Relaxed structures from a DFT study of a free-standing 4.01 nm thick (110) film of Mo (Im-3m); 18 atomic layers

They can include metastable forms, forms that only their symmetry keeps from distorting, and reference structures, such as a clean host or a free molecule. Many lattices were held, and may come from another functional.

A film (18 Mo atoms), relaxed in PBEsol:
18
Lattice="2.7315 0 0 -0.9105 2.5753 0 0 0 52.9" pbc="T T F"
Mo 0.91 1.288 7.86
Mo 0 0 9.949
Mo 0.91 1.288 12.159
Mo 0 0 14.359
Mo 0.91 1.288 16.555
Mo 0 0 18.756
Mo 0.91 1.288 20.953
Mo 0 0 23.152
Mo 0.91 1.288 25.353
Mo 0 0 27.547
Mo 0.91 1.288 29.748
Mo 0 0 31.947
Mo 0.91 1.288 34.144
Mo 0 0 36.345
Mo 0.91 1.288 38.541
Mo 0 0 40.741
Mo 0.91 1.288 42.951
Mo 0 0 45.04

A film (18 Mo atoms), relaxed in r2SCAN:
18
Lattice="2.7315 0 0 -0.9105 2.5753 0 0 0 52.9" pbc="T T F"
Mo 0.91 1.288 7.58
Mo 0 0 9.705
Mo 0.91 1.288 11.95
Mo 0 0 14.183
Mo 0.91 1.288 16.412
Mo 0 0 18.642
Mo 0.91 1.288 20.871
Mo 0 0 23.104
Mo 0.91 1.288 25.335
Mo 0 0 27.565
Mo 0.91 1.288 29.796
Mo 0 0 32.029
Mo 0.91 1.288 34.258
Mo 0 0 36.488
Mo 0.91 1.288 38.717
Mo 0 0 40.95
Mo 0.91 1.288 43.195
Mo 0 0 45.32
